Relaxed structures from a DFT study of Ni substituting for Si at the coincidence interface of Pnma NiSi(010) with Ta-terminated WC-type TaN(0001)

They can include metastable forms and reference structures, such as a clean host or a free molecule. Learned potentials proposed many of the starting structures, and made any amorphous part.

A periodic cell (48 Ni and 48 Si atoms), relaxed in r2SCAN:
96
Lattice="10.2221 0 0 0 10.034 0 0 0 11.1379" pbc="T T T"
Si 0.913 0.836 0.463
Si 6.024 0.837 0.464
Si 0.913 4.181 0.464
Si 6.024 4.181 0.464
Si 0.914 7.526 0.464
Si 6.025 7.525 0.464
Ni 2.515 2.509 1.052
Ni 7.627 2.509 1.052
Ni 2.516 5.854 1.051
Ni 7.627 5.853 1.052
Ni 2.516 9.199 1.051
Ni 7.626 9.198 1.052
Ni 5.071 2.509 1.733
Ni 10.182 2.508 1.732
Ni 5.072 5.853 1.733
Ni 10.182 5.853 1.732
Ni 5.072 9.197 1.732
Ni 10.183 9.198 1.732
Si 3.469 0.837 2.321
Si 8.58 0.837 2.32
Si 3.468 4.182 2.32
Si 8.58 4.181 2.321
Si 3.469 7.526 2.32
Si 8.58 7.526 2.32
Si 1.641 2.509 3.249
Si 6.753 2.509 3.249
Si 1.641 5.854 3.248
Si 6.753 5.853 3.248
Si 1.642 9.198 3.248
Si 6.753 9.198 3.248
Ni 0.039 0.836 3.836
Ni 5.15 0.837 3.837
Ni 0.039 4.182 3.837
Ni 5.149 4.182 3.836
Ni 0.039 7.527 3.837
Ni 5.15 7.527 3.836
Ni 2.595 0.837 4.518
Ni 7.706 0.836 4.517
Ni 2.594 4.181 4.517
Ni 7.706 4.181 4.517
Ni 2.595 7.526 4.517
Ni 7.706 7.526 4.516
Si 4.197 2.509 5.105
Si 9.308 2.509 5.105
Si 4.197 5.854 5.105
Si 9.308 5.854 5.105
Si 4.197 9.198 5.105
Si 9.308 9.198 5.105
Si 0.913 0.836 6.033
Si 6.024 0.836 6.033
Si 0.913 4.181 6.033
Si 6.024 4.181 6.032
Si 0.913 7.525 6.033
Si 6.024 7.526 6.032
Ni 2.516 2.509 6.621
Ni 7.626 2.509 6.621
Ni 2.516 5.853 6.621
Ni 7.626 5.854 6.621
Ni 2.515 9.199 6.62
Ni 7.626 9.198 6.621
Ni 5.072 2.509 7.301
Ni 10.182 2.508 7.302
Ni 5.072 5.854 7.301
Ni 10.182 5.853 7.302
Ni 5.071 9.197 7.301
Ni 10.182 9.197 7.302
Si 3.469 0.837 7.889
Si 8.579 0.836 7.889
Si 3.469 4.181 7.889
Si 8.58 4.181 7.889
Si 3.469 7.526 7.889
Si 8.58 7.526 7.889
Si 1.641 2.508 8.817
Si 6.752 2.508 8.817
Si 1.642 5.853 8.817
Si 6.753 5.853 8.818
Si 1.641 9.197 8.817
Si 6.752 9.197 8.817
Ni 0.038 0.837 9.405
Ni 5.15 0.837 9.405
Ni 0.039 4.182 9.405
Ni 5.15 4.181 9.405
Ni 0.039 7.526 9.405
Ni 5.15 7.526 9.405
Ni 2.595 0.836 10.086
Ni 7.705 0.836 10.086
Ni 2.595 4.181 10.086
Ni 7.706 4.18 10.086
Ni 2.595 7.525 10.086
Ni 7.706 7.525 10.086
Si 4.197 2.509 10.674
Si 9.308 2.509 10.674
Si 4.197 5.853 10.674
Si 9.308 5.853 10.674
Si 4.197 9.198 10.674
Si 9.308 9.198 10.674

A periodic cell (49 Ni and 47 Si atoms), relaxed in r2SCAN:
96
Lattice="10.2221 0 0 0 10.034 0 0 0 11.1379" pbc="T T T"
Ni 0.766 0.846 0.507
Si 6.044 0.845 0.461
Si 0.907 4.178 0.464
Si 6.028 4.18 0.454
Si 0.908 7.546 0.464
Si 6.028 7.546 0.454
Ni 7.629 2.525 1.049
Ni 2.518 5.862 1.047
Ni 7.618 5.862 1.044
Ni 7.629 9.198 1.049
Ni 2.529 2.592 1.052
Ni 2.529 9.134 1.051
Ni 5.077 2.513 1.726
Ni 5.071 5.863 1.726
Ni 10.183 5.863 1.732
Ni 5.077 9.215 1.726
Ni 10.107 2.654 1.835
Ni 10.107 9.071 1.835
Si 3.395 0.847 2.231
Si 8.652 0.845 2.263
Si 3.479 4.198 2.326
Si 8.549 4.225 2.347
Si 3.478 7.529 2.325
Si 8.548 7.501 2.347
Si 1.631 2.526 3.211
Si 6.753 2.5 3.236
Si 1.63 9.2 3.21
Si 6.753 9.226 3.236
Si 1.651 5.863 3.25
Si 6.736 5.863 3.258
Ni 0.042 0.847 3.835
Ni 5.113 0.845 3.804
Ni 5.148 4.186 3.844
Ni 5.147 7.539 3.844
Ni 0.03 4.235 3.868
Ni 0.03 7.49 3.868
Ni 2.579 0.846 4.49
Ni 7.711 0.846 4.505
Ni 2.594 4.187 4.519
Ni 7.688 4.186 4.526
Ni 2.594 7.541 4.519
Ni 7.688 7.542 4.526
Si 4.184 2.508 5.097
Si 9.312 2.526 5.093
Si 4.191 5.863 5.112
Si 9.286 5.864 5.14
Si 4.185 9.219 5.098
Si 9.312 9.2 5.092
Si 0.914 0.846 6.029
Si 6.019 0.846 6.005
Si 0.913 4.2 6.039
Si 6.013 4.189 6.043
Si 0.912 7.524 6.037
Si 6.013 7.536 6.043
Ni 2.513 2.515 6.621
Ni 7.621 2.52 6.607
Ni 2.516 5.863 6.628
Ni 7.614 5.862 6.645
Ni 2.513 9.21 6.621
Ni 7.622 9.204 6.607
Ni 5.066 2.507 7.296
Ni 10.185 2.53 7.284
Ni 5.075 5.863 7.315
Ni 10.172 5.863 7.32
Ni 5.066 9.22 7.296
Ni 10.186 9.196 7.285
Si 3.459 0.846 7.905
Si 8.57 0.846 7.861
Si 3.464 4.186 7.892
Si 8.579 4.18 7.9
Si 3.464 7.541 7.892
Si 8.578 7.546 7.901
Si 1.625 2.498 8.841
Si 6.754 2.508 8.811
Si 1.628 5.862 8.824
Si 1.625 9.228 8.843
Si 6.754 9.216 8.81
Si 6.763 5.863 8.853
Ni 0.019 0.846 9.302
Ni 5.161 0.844 9.403
Ni 0.034 4.172 9.417
Ni 5.154 4.183 9.4
Ni 5.153 7.543 9.4
Ni 0.034 7.553 9.417
Ni 2.613 0.848 10.068
Ni 7.719 0.847 10.078
Ni 2.591 4.197 10.077
Ni 7.729 4.154 10.091
Ni 2.591 7.529 10.077
Ni 7.729 7.572 10.091
Si 4.186 2.511 10.673
Si 4.207 5.863 10.667
Si 9.302 5.863 10.664
Si 4.185 9.216 10.674
Si 9.432 2.414 10.76
Si 9.431 9.313 10.759

A periodic cell (57 N, 73 Ni, 71 Si and 76 Ta atoms), relaxed in r2SCAN with the first 58 atoms held:
277
Lattice="5.1101 5.5699 0 -15.3303 11.1397 0 -0.7997 1.3897 23.2833" pbc="T T T"
Ni -5.706 10.782 0.133
Si 3.203 4.311 0.188
Ni 1.537 6.147 0.25
Si -11.714 9.911 0.244
Ni -13.407 11.469 0.21
Si -9.02 13.521 0.212
Ni -1.057 0.913 0.331
Si 0.641 2.353 0.281
Si -1.726 4.547 0.31
Si -9.802 7.371 0.289
Si -7.123 8.72 0.261
Ni -8.191 11.133 0.304
Ni -10.764 12.067 0.304
Ni -5.947 6.6 0.428
Ni -0.877 6.773 0.406
Si -4.217 8.342 0.368
Si -1.801 9.191 0.352
Ni -3.2 11.145 0.428
Ni -3.438 6.082 0.469
Si 0.846 8.458 0.471
N -1.903 2.437 19.924
N 2.139 5.364 19.903
N 0.242 7.666 19.917
N -12.416 11.509 19.925
N -9.488 11.824 19.906
N -6.497 12.125 19.926
N -14.309 13.854 19.919
N -11.359 14.149 19.904
N -8.415 14.457 19.9
N -10.294 16.795 19.917
N -3.801 4.75 19.964
N -0.84 5.051 19.951
N -5.695 7.109 19.98
N -2.747 7.384 19.996
N -10.554 9.184 19.959
N -7.588 9.476 19.951
N -4.634 9.766 19.971
N -1.7 10.045 20.001
N -3.565 12.411 19.983
Ta 1.862 7.042 21.324
Ta -7.904 11.197 21.326
Ta -9.766 13.466 21.331
Ta -0.34 1.745 21.382
Ta 0.819 4.392 21.363
Ta -4.139 6.348 21.449
Ta -1.116 6.737 21.421
Ta -5.986 8.781 21.414
Ta -0.087 9.301 21.376
Ta -4.951 11.445 21.409
Ta -12.706 13.131 21.354
Ta -6.839 13.784 21.362
Ta -11.604 15.769 21.408
Ta -8.736 16.132 21.385
Ta -2.147 4.115 21.474
Ta -7.13 6.185 21.466
Ta -8.928 8.512 21.467
Ta -3.072 9.076 21.471
Ta -10.824 10.837 21.452
Ni -10.796 14.225 1.747
Si -7.101 12.452 1.798
Si -12.498 12.715 1.827
Si -9.951 16.377 1.755
Ni -0.772 3.149 1.948
Ni 1.784 3.72 1.898
Si 0.147 5.346 1.937
Si -9.837 10.753 1.919
Ni -8.211 14.829 1.858
Si 2.623 7.214 1.955
Ni -10.752 8.622 1.972
Ni -3.243 3.894 2.147
Si -4.969 5.381 2.106
Si -7.441 6.955 2.13
Ni -5.737 8.596 2.13
Si -2.343 7.144 2.166
Ni -0.645 8.696 2.226
Ni -8.207 9.205 2.199
Si -4.826 10.78 2.183
Ni -3.173 9.293 2.261
Ni -0.749 0.945 3.462
Si 3.5 4.32 3.457
Ni -13.48 11.409 3.506
Ni -10.889 12.104 3.494
Si -9.199 13.6 3.494
Si 0.936 2.448 3.554
Ni 1.809 5.87 3.627
Si -11.768 9.912 3.562
Ni -8.32 11.412 3.612
Si -1.583 4.403 3.713
Si -9.261 7.973 3.729
Ni -3.299 5.876 3.823
Ni -0.719 6.566 3.766
Si 0.969 8.081 3.794
Si -6.666 9.848 3.805
Ni -5.821 12.054 3.765
Ni -5.849 6.527 3.889
Si -4.19 8.05 3.867
Si -1.576 9.92 3.881
Ni -3.285 11.378 3.866
Ni -10.837 14.214 5.149
Si -9.985 16.4 5.148
Ni 1.949 3.737 5.22
Si -9.977 10.827 5.212
Si -12.512 12.698 5.156
Ni -8.289 14.89 5.191
Ni -0.593 3.075 5.261
Si 2.853 7.124 5.261
Ni -10.868 8.635 5.309
Si -7.451 12.705 5.292
Ni -3.148 3.758 5.435
Si 0.293 5.269 5.354
Ni -8.319 9.287 5.368
Si -4.864 5.251 5.522
Si -7.45 7.104 5.523
Si -2.296 7.135 5.471
Ni -0.606 8.644 5.511
Ni -3.195 9.288 5.539
Si -4.903 10.779 5.479
Ni -5.761 8.614 5.564
Ni -13.477 11.457 6.813
Ni -0.661 0.939 6.865
Si 0.975 2.516 6.95
Si -11.788 9.931 6.929
Ni -8.449 11.436 6.934
Ni -10.938 12.113 6.858
Si -9.26 13.658 6.868
Si -11.769 15.425 6.883
Si -1.457 4.365 7
Ni 1.946 5.856 6.954
Si -9.349 8.012 7.033
Ni -3.211 5.824 7.116
Ni -0.605 6.539 7.067
Si 1.083 8.046 7.127
Ni -5.91 12.093 7.058
Ni -5.837 6.502 7.209
Si -4.142 8.021 7.242
Si -6.818 9.891 7.156
Si -1.59 9.864 7.236
Ni -3.307 11.367 7.156
Si -12.509 12.65 8.527
Ni -10.812 14.159 8.499
Ni -8.235 14.96 8.469
Si -9.949 16.354 8.487
Ni 2.038 3.702 8.609
Si 3.045 7.043 8.631
Si -10.003 10.942 8.61
Si -7.584 12.76 8.582
Ni -0.468 3.252 8.68
Ni -2.987 3.745 8.715
Si -2.193 7.028 8.735
Ni -10.97 8.677 8.745
Ni -8.452 9.214 8.678
Si -4.955 10.89 8.747
Si -4.801 5.211 8.821
Si 0.535 5.381 8.762
Si -7.522 7.11 8.832
Ni -5.833 8.63 8.807
Ni -0.48 8.579 8.819
Ni -3.212 9.289 8.904
Ni -13.589 11.559 10.172
Ni -11.044 12.178 10.347
Ni 2.352 5.58 10.443
Ni -3.221 5.653 10.432
Ni -5.863 6.534 10.436
Si 0.924 2.598 10.469
Si -1.149 4.711 10.511
Si -9.786 7.705 10.496
Si -12.12 9.907 10.498
Ni -6.503 11.983 10.516
Si -11.848 14.511 10.512
Ni 0.151 6.653 10.595
Si -4.234 7.963 10.593
Si -7.326 9.726 10.603
Si -1.484 10.002 10.614
Ni -3.22 11.533 10.578
Si -8.768 12.426 10.635
Ni -9.421 14.772 10.648
Si -10.728 17.047 10.62
Ni -1.702 2.433 10.664
Si 1.183 8.739 10.671
Ni -9.728 9.989 10.684
Ni -2.021 7.852 10.778
Ni -5.059 9.99 10.753
Ta -6.773 13.802 12.649
Ta 0.72 4.407 12.662
Ta 1.793 6.989 12.711
Ta -13.834 10.566 12.702
Ta -12.751 13.186 12.652
Ta -11.658 15.837 12.744
Ta -0.352 1.772 12.791
Ta -2.312 4.085 12.763
Ta -7.037 6.118 12.784
Ta -4.108 6.431 12.775
Ta -1.194 6.636 12.779
Ta -8.839 8.511 12.764
Ta -5.974 8.752 12.763
Ta -3.077 9.162 12.752
Ta -0.127 9.334 12.773
Ta -10.838 10.884 12.755
Ta -7.866 11.158 12.757
Ta -4.925 11.486 12.763
Ta -9.84 13.476 12.756
N -8.396 14.454 14.147
N -1.953 2.413 14.197
N 1.008 2.736 14.184
N -3.862 4.765 14.235
N -0.888 5.037 14.208
N 2.071 5.361 14.175
N -8.652 6.835 14.23
N -5.698 7.112 14.242
N -2.774 7.419 14.214
N 0.18 7.672 14.198
N -10.534 9.182 14.169
N -7.554 9.477 14.225
N -4.654 9.778 14.215
N -1.701 10.053 14.242
N -12.443 11.512 14.17
N -9.47 11.818 14.203
N -6.503 12.128 14.187
N -11.387 14.157 14.173
N -10.284 16.794 14.196
Ta -0.34 1.743 15.624
Ta -2.231 4.079 15.637
Ta 0.732 4.379 15.6
Ta -1.158 6.717 15.642
Ta 1.805 7.014 15.613
Ta -8.936 8.496 15.638
Ta -0.08 9.355 15.648
Ta -10.825 10.837 15.616
Ta -7.859 11.138 15.625
Ta -4.904 11.43 15.643
Ta -12.715 13.178 15.595
Ta -9.746 13.476 15.608
Ta -6.785 13.777 15.594
Ta -11.64 15.815 15.611
Ta -8.673 16.111 15.6
Ta -7.063 6.145 15.667
Ta -4.109 6.43 15.658
Ta -5.982 8.787 15.653
Ta -3.035 9.072 15.655
N 2.087 5.354 17.046
N -12.433 11.517 17.046
N -14.314 13.864 17.049
N -11.362 14.155 17.042
N -8.394 14.455 17.041
N -1.944 2.427 17.063
N -3.833 4.765 17.093
N -0.872 5.058 17.075
N -5.71 7.117 17.107
N -2.759 7.408 17.102
N 0.2 7.699 17.076
N -10.551 9.179 17.061
N -7.589 9.471 17.081
N -4.632 9.761 17.096
N -1.682 10.046 17.108
N -9.474 11.812 17.054
N -6.512 12.117 17.061
N -3.555 12.405 17.097
N -10.281 16.79 17.052
Ta -0.33 1.746 18.498
Ta -2.211 4.085 18.533
Ta 0.749 4.379 18.499
Ta -1.14 6.718 18.531
Ta 1.827 7.017 18.491
Ta -8.938 8.497 18.538
Ta -5.981 8.78 18.541
Ta -0.064 9.355 18.532
Ta -10.825 10.833 18.514
Ta -7.863 11.132 18.499
Ta -4.904 11.426 18.532
Ta -12.707 13.177 18.486
Ta -9.751 13.476 18.479
Ta -6.787 13.776 18.5
Ta -11.629 15.815 18.494
Ta -8.67 16.11 18.494
Ta -7.059 6.14 18.56
Ta -4.098 6.425 18.555
Ta -3.023 9.066 18.56

A periodic cell (57 N, 73 Ni, 71 Si and 76 Ta atoms), relaxed in r2SCAN with the first 58 atoms held:
277
Lattice="5.1101 5.5699 0 -15.3303 11.1397 0 -0.7997 1.3897 23.2833" pbc="T T T"
Ni -5.706 10.782 0.133
Si 3.203 4.311 0.188
Ni 1.537 6.147 0.25
Si -11.714 9.911 0.244
Ni -13.407 11.469 0.21
Si -9.02 13.521 0.212
Ni -1.057 0.913 0.331
Si 0.641 2.353 0.281
Si -1.726 4.547 0.31
Si -9.802 7.371 0.289
Si -7.123 8.72 0.261
Ni -8.191 11.133 0.304
Ni -10.764 12.067 0.304
Ni -5.947 6.6 0.428
Ni -0.877 6.773 0.406
Si -4.217 8.342 0.368
Si -1.801 9.191 0.352
Ni -3.2 11.145 0.428
Ni -3.438 6.082 0.469
Si 0.846 8.458 0.471
N -1.903 2.437 19.924
N 2.139 5.364 19.903
N 0.242 7.666 19.917
N -12.416 11.509 19.925
N -9.488 11.824 19.906
N -6.497 12.125 19.926
N -14.309 13.854 19.919
N -11.359 14.149 19.904
N -8.415 14.457 19.9
N -10.294 16.795 19.917
N -3.801 4.75 19.964
N -0.84 5.051 19.951
N -5.695 7.109 19.98
N -2.747 7.384 19.996
N -10.554 9.184 19.959
N -7.588 9.476 19.951
N -4.634 9.766 19.971
N -1.7 10.045 20.001
N -3.565 12.411 19.983
Ta 1.862 7.042 21.324
Ta -7.904 11.197 21.326
Ta -9.766 13.466 21.331
Ta -0.34 1.745 21.382
Ta 0.819 4.392 21.363
Ta -4.139 6.348 21.449
Ta -1.116 6.737 21.421
Ta -5.986 8.781 21.414
Ta -0.087 9.301 21.376
Ta -4.951 11.445 21.409
Ta -12.706 13.131 21.354
Ta -6.839 13.784 21.362
Ta -11.604 15.769 21.408
Ta -8.736 16.132 21.385
Ta -2.147 4.115 21.474
Ta -7.13 6.185 21.466
Ta -8.928 8.512 21.467
Ta -3.072 9.076 21.471
Ta -10.824 10.837 21.452
Ni -10.8 14.222 1.744
Si -7.13 12.458 1.815
Si -12.5 12.711 1.829
Si -9.956 16.374 1.757
Ni 1.782 3.714 1.898
Si 0.147 5.343 1.937
Si -9.842 10.751 1.924
Ni -8.216 14.823 1.86
Ni -0.773 3.146 1.952
Si 2.622 7.212 1.957
Ni -10.762 8.618 1.973
Ni -3.245 3.895 2.148
Si -4.971 5.383 2.109
Si -7.446 6.952 2.132
Ni -5.745 8.597 2.132
Si -2.349 7.146 2.166
Ni -0.648 8.698 2.227
Ni -8.216 9.2 2.201
Si -4.836 10.782 2.187
Ni -3.179 9.296 2.262
Ni -0.755 0.938 3.467
Si 3.488 4.31 3.459
Ni -13.487 11.401 3.505
Ni -10.9 12.097 3.5
Si -9.21 13.596 3.502
Si 0.934 2.444 3.557
Ni 1.803 5.868 3.628
Si -11.782 9.9 3.572
Ni -8.337 11.407 3.632
Si -1.588 4.407 3.712
Si -9.278 7.973 3.733
Ni -3.303 5.878 3.826
Ni -0.722 6.566 3.763
Si 0.964 8.085 3.795
Si -6.679 9.845 3.809
Ni -5.837 12.054 3.768
Ni -5.856 6.527 3.891
Si -4.197 8.051 3.869
Si -1.584 9.92 3.884
Ni -3.297 11.378 3.869
Si -9.988 16.381 5.138
Ni 1.943 3.729 5.234
Si -10.003 10.817 5.224
Si -12.527 12.682 5.168
Ni -10.851 14.201 5.154
Ni -8.304 14.877 5.214
Ni -0.605 3.075 5.254
Si 2.824 7.131 5.262
Ni -10.886 8.628 5.327
Si -7.466 12.697 5.31
Ni -3.153 3.759 5.441
Si 0.29 5.27 5.358
Ni -8.337 9.281 5.374
Si -4.872 5.249 5.521
Si -7.462 7.103 5.524
Si -2.298 7.139 5.471
Ni -0.608 8.643 5.512
Ni -3.207 9.29 5.54
Si -4.92 10.784 5.487
Ni -5.774 8.614 5.568
Ni -0.68 0.948 6.813
Ni -13.493 11.437 6.845
Si 0.944 2.504 6.939
Ni -8.474 11.424 6.936
Ni -10.962 12.102 6.874
Si -9.31 13.658 6.895
Si -11.767 15.425 6.888
Si -1.457 4.36 7.008
Ni 1.943 5.869 6.977
Si -9.365 7.998 7.041
Si -11.821 9.902 6.963
Ni -3.214 5.825 7.107
Ni -0.611 6.537 7.071
Si 1.091 8.037 7.138
Ni -5.938 12.086 7.084
Ni -5.844 6.499 7.204
Si -4.148 8.018 7.24
Si -6.835 9.886 7.16
Si -1.6 9.857 7.235
Ni -3.318 11.36 7.155
Si -12.502 12.66 8.541
Ni -8.325 14.936 8.542
Si -9.989 16.48 8.491
Ni 1.992 3.709 8.553
Si -10.033 10.894 8.605
Si -7.644 12.737 8.606
Ni -10.834 14.219 8.611
Ni -0.483 3.26 8.711
Ni -2.993 3.762 8.711
Si 3.16 6.931 8.732
Si -2.201 7.012 8.746
Ni -8.458 9.197 8.683
Si -4.811 5.203 8.807
Si 0.519 5.401 8.787
Si -7.524 7.096 8.832
Ni -11.005 8.626 8.764
Ni -5.842 8.628 8.808
Ni -0.487 8.572 8.814
Si -4.959 10.88 8.752
Ni -3.221 9.283 8.901
Ni -13.487 11.437 10.137
Ni -11.067 12.149 10.349
Si 0.851 2.331 10.419
Ni -3.286 5.659 10.45
Ni -5.872 6.525 10.432
Si -1.232 4.741 10.482
Ni 2.251 5.665 10.463
Si -9.754 7.672 10.502
Si -12.016 9.848 10.52
Ni -6.495 11.995 10.507
Si -12.169 14.67 10.493
Si -9.611 14.92 10.511
Ni 0.073 6.672 10.596
Si -4.255 7.964 10.596
Si -7.317 9.722 10.608
Si -1.477 9.987 10.613
Ni -3.211 11.498 10.568
Si -8.808 12.201 10.631
Ni -10.689 17.009 10.609
Ni -1.715 2.485 10.691
Si 1.176 8.714 10.658
Ni -9.688 9.951 10.7
Ni -2.055 7.851 10.786
Ni -5.064 9.988 10.759
Ta 0.718 4.394 12.638
Ta -12.741 13.191 12.625
Ta 1.781 6.993 12.704
Ta -13.817 10.55 12.678
Ta -9.749 13.489 12.716
Ta -6.703 13.798 12.67
Ta -11.67 15.846 12.729
Ta -0.374 1.765 12.778
Ta -2.316 4.087 12.767
Ta -7.034 6.118 12.785
Ta -4.115 6.436 12.784
Ta -1.206 6.634 12.787
Ta -8.825 8.516 12.778
Ta -5.971 8.758 12.773
Ta -3.077 9.165 12.755
Ta -0.123 9.332 12.769
Ta -10.809 10.917 12.754
Ta -7.835 11.169 12.78
Ta -4.905 11.488 12.77
N -11.37 14.159 14.148
N -1.96 2.412 14.194
N 1.013 2.725 14.165
N -3.865 4.764 14.238
N -0.886 5.032 14.206
N 2.067 5.353 14.154
N -8.641 6.837 14.238
N -5.695 7.112 14.248
N -2.774 7.419 14.22
N 0.172 7.673 14.202
N -10.51 9.192 14.18
N -7.542 9.48 14.239
N -4.647 9.778 14.223
N -1.7 10.053 14.243
N -12.429 11.52 14.151
N -9.444 11.824 14.205
N -6.48 12.13 14.209
N -8.368 14.465 14.15
N -10.282 16.796 14.174
Ta -0.336 1.741 15.612
Ta -2.23 4.074 15.637
Ta 0.735 4.374 15.589
Ta -1.156 6.714 15.644
Ta 1.805 7.011 15.607
Ta -8.926 8.5 15.646
Ta -0.08 9.353 15.649
Ta -10.815 10.844 15.614
Ta -7.848 11.144 15.636
Ta -12.705 13.18 15.579
Ta -9.738 13.483 15.596
Ta -6.773 13.784 15.601
Ta -11.633 15.812 15.597
Ta -8.666 16.116 15.588
Ta -7.057 6.145 15.67
Ta -4.107 6.429 15.662
Ta -5.975 8.787 15.66
Ta -3.031 9.072 15.658
Ta -4.895 11.432 15.65
N 2.09 5.351 17.04
N -12.428 11.521 17.04
N -14.31 13.863 17.04
N -11.355 14.155 17.032
N -8.391 14.459 17.037
N -10.277 16.79 17.044
N -1.943 2.424 17.06
N -3.831 4.763 17.095
N -0.869 5.055 17.073
N -5.706 7.116 17.111
N -2.757 7.406 17.104
N 0.202 7.696 17.076
N -10.545 9.185 17.064
N -7.583 9.473 17.087
N -4.627 9.762 17.101
N -1.679 10.045 17.11
N -9.47 11.819 17.053
N -6.505 12.121 17.069
N -3.549 12.407 17.102
Ta -0.328 1.744 18.493
Ta -2.209 4.083 18.532
Ta 0.752 4.378 18.494
Ta -1.138 6.715 18.531
Ta 1.829 7.015 18.488
Ta -8.935 8.499 18.541
Ta -5.978 8.781 18.544
Ta -0.063 9.354 18.532
Ta -10.823 10.836 18.513
Ta -7.861 11.135 18.502
Ta -4.901 11.427 18.535
Ta -12.704 13.178 18.48
Ta -9.748 13.478 18.476
Ta -6.785 13.779 18.502
Ta -11.626 15.815 18.488
Ta -8.668 16.113 18.489
Ta -7.056 6.14 18.562
Ta -4.096 6.424 18.556
Ta -3.021 9.066 18.561
